Relaxed surfaces of IrBiS (P213)

Miller indices refer to the conventional cell with roughly a = 6.2 Å. A slab's termination, or an adsorbate's site, needn't be the most stable one. Unless it was free, the lattice is the bulk crystal's, which may come from another functional.

A (210) slab (16 Bi, 16 Ir and 16 S atoms), relaxed in r2SCAN:
48
Lattice="6.1852 0 0 0 13.8304 0 0 0 25.4043" pbc="T T F"
Bi 5.222 0.291 7.826
S 5.598 10.619 8.014
Bi 3.076 3.523 8.075
S 1.794 12.867 8.173
S 4.008 7.354 8.285
Ir 6.073 8.415 8.468
Bi 0.821 5.851 8.604
Ir 3.73 11.861 8.563
Bi 2.407 9.386 8.854
S 0.884 2.18 9.027
Ir 2.917 0.8 9.12
Ir 0.063 12.221 9.67
Ir 3.262 5.622 9.857
S 5.55 5.124 10.747
S 3.942 1.77 11.013
Bi 5.417 8.571 10.975
Ir 6.147 2.766 11.141
Bi 3.994 12.047 11.174
Ir 2.978 9.574 11.495
S 0.788 10.643 11.546
Bi 0.853 0.279 11.565
Bi 2.374 3.815 11.624
S 2.436 7.165 11.597
Ir 0.197 6.651 12.541
Ir 3.289 0.205 12.798
Bi 5.467 3.04 13.715
S 5.528 13.521 13.742
Bi 3.946 6.576 13.774
S 3.881 10.043 13.793
Ir 6.071 11.112 13.844
Ir 3.054 4.089 14.198
Bi 0.902 8.639 14.165
S 0.85 5.085 14.326
Bi 2.324 12.115 14.363
S 2.457 1.731 14.592
Ir 0.17 1.233 15.482
Ir 3.155 8.465 15.669
Ir 6.009 6.055 16.218
S 3.976 4.675 16.312
Bi 5.499 11.3 16.485
Bi 3.914 1.005 16.735
Ir 0.638 8.825 16.776
Ir 2.98 12.271 16.871
S 0.915 13.332 17.053
S 4.886 7.819 17.166
Bi 6.169 3.332 17.263
S 2.506 10.067 17.325
Bi 2.129 6.564 17.513

A (100) slab (8 Bi, 8 Ir and 8 S atoms), relaxed in r2SCAN:
24
Lattice="6.1852 0 0 0 6.1852 0 0 0 25.3327" pbc="T T F"
Bi 0.888 5.266 7.136
S 2.371 2.237 7.459
Ir 3.204 0.143 8.031
Ir 0.296 2.943 8.407
S 5.499 0.698 8.648
Bi 3.963 3.882 8.767
Bi 2.284 0.85 10.367
S 0.751 3.907 10.387
Ir 6.062 6.063 10.975
Ir 2.989 3.292 11.242
S 3.838 5.492 11.837
Bi 5.407 2.336 11.898
Bi 0.778 5.428 13.435
S 2.347 2.4 13.496
Ir 3.197 0.199 14.091
Ir 0.123 2.97 14.358
S 5.434 0.815 14.946
Bi 3.902 3.943 14.966
Bi 2.222 0.789 16.566
S 0.686 3.791 16.685
Ir 5.889 6.035 16.926
Ir 2.981 3.235 17.302
S 3.814 5.33 17.873
Bi 5.297 2.173 18.197

A (110) slab (12 Bi, 12 Ir and 12 S atoms), relaxed in r2SCAN:
36
Lattice="6.1852 0 0 0 8.7471 0 0 0 27.7135" pbc="T T F"
S 6.02 6.527 7.48
Bi 2.467 5.582 8.179
Ir 5.896 4.493 8.368
S 3.972 3.298 8.52
Ir 0.175 8.41 8.626
Bi 3.64 0.015 9.129
Bi 0.787 2.186 9.392
Ir 3.23 2.388 10.553
S 0.68 7.619 10.644
Bi 5.29 5.507 10.704
Ir 2.843 6.602 10.703
S 5.437 2.163 11.592
S 2.315 4.383 11.716
Ir 6.022 0.009 12.581
Bi 2.272 1.141 12.729
S 3.77 7.738 12.742
Ir 0.107 4.165 12.776
Bi 0.755 6.563 13.846
Bi 3.847 4.371 13.867
Ir 3.2 6.769 14.938
Bi 5.364 1.046 14.985
S 0.678 3.196 14.971
Ir 2.93 2.178 15.133
S 5.408 6.55 15.997
S 2.345 0.024 16.122
Ir 5.936 4.332 17.01
Bi 2.197 5.427 17.01
S 3.773 3.315 17.069
Ir 0.137 8.546 17.16
Bi 3.88 0 18.322
Bi 0.548 2.172 18.585
Ir 3.268 2.524 19.088
S 0.879 7.636 19.194
Ir 2.803 6.441 19.345
Bi 5.56 5.352 19.535
S 2.928 4.407 20.233

A (201) slab (16 Bi, 16 Ir and 16 S atoms), relaxed in r2SCAN:
48
Lattice="6.1852 0 0 0 13.8304 0 0 0 24.9588" pbc="T T F"
S 0.739 9.196 7.399
S 5.827 12.876 7.413
Bi 0.903 3.739 7.793
Ir 0.683 0.995 7.968
Bi 5.169 7.131 7.951
Ir 2.773 8.544 8.346
Bi 3.445 1.777 8.405
Bi 2.267 12.392 8.377
Ir 5.961 10.997 8.824
Ir 3.235 4.443 9.062
S 2.285 6.566 9.456
S 3.985 9.992 9.459
S 5.47 4.44 9.932
S 0.699 0.983 10.184
Ir 0.1 6.705 10.408
Ir 2.867 0.073 10.577
Bi 0.817 9.301 10.679
Bi 5.303 12.76 10.758
Bi 2.306 3.812 11.458
Bi 3.9 7.267 11.493
Ir 6.064 2.696 11.578
Ir 3.238 9.894 11.728
S 3.849 1.8 12.109
S 2.347 12.125 12.166
S 0.756 6.499 12.85
S 5.44 10.004 12.793
Ir 0.145 12.235 13.231
Ir 2.972 5.603 13.381
Bi 0.808 1.031 13.466
Bi 5.399 4.487 13.501
Bi 2.211 9.369 14.201
Bi 3.909 12.828 14.28
Ir 5.959 8.225 14.382
Ir 3.193 1.593 14.551
S 3.791 7.316 14.775
S 2.377 3.859 15.027
S 5.378 1.732 15.503
S 0.893 12.136 15.499
Ir 0.142 3.855 15.897
Ir 2.869 11.132 16.134
Bi 0.353 6.521 16.554
Bi 5.359 9.737 16.582
Ir 5.865 13.585 16.613
Bi 2.076 1.167 17.008
Ir 3.776 7.304 16.991
Bi 3.996 4.559 17.166
S 2.734 9.253 17.546
S 3.831 12.933 17.56
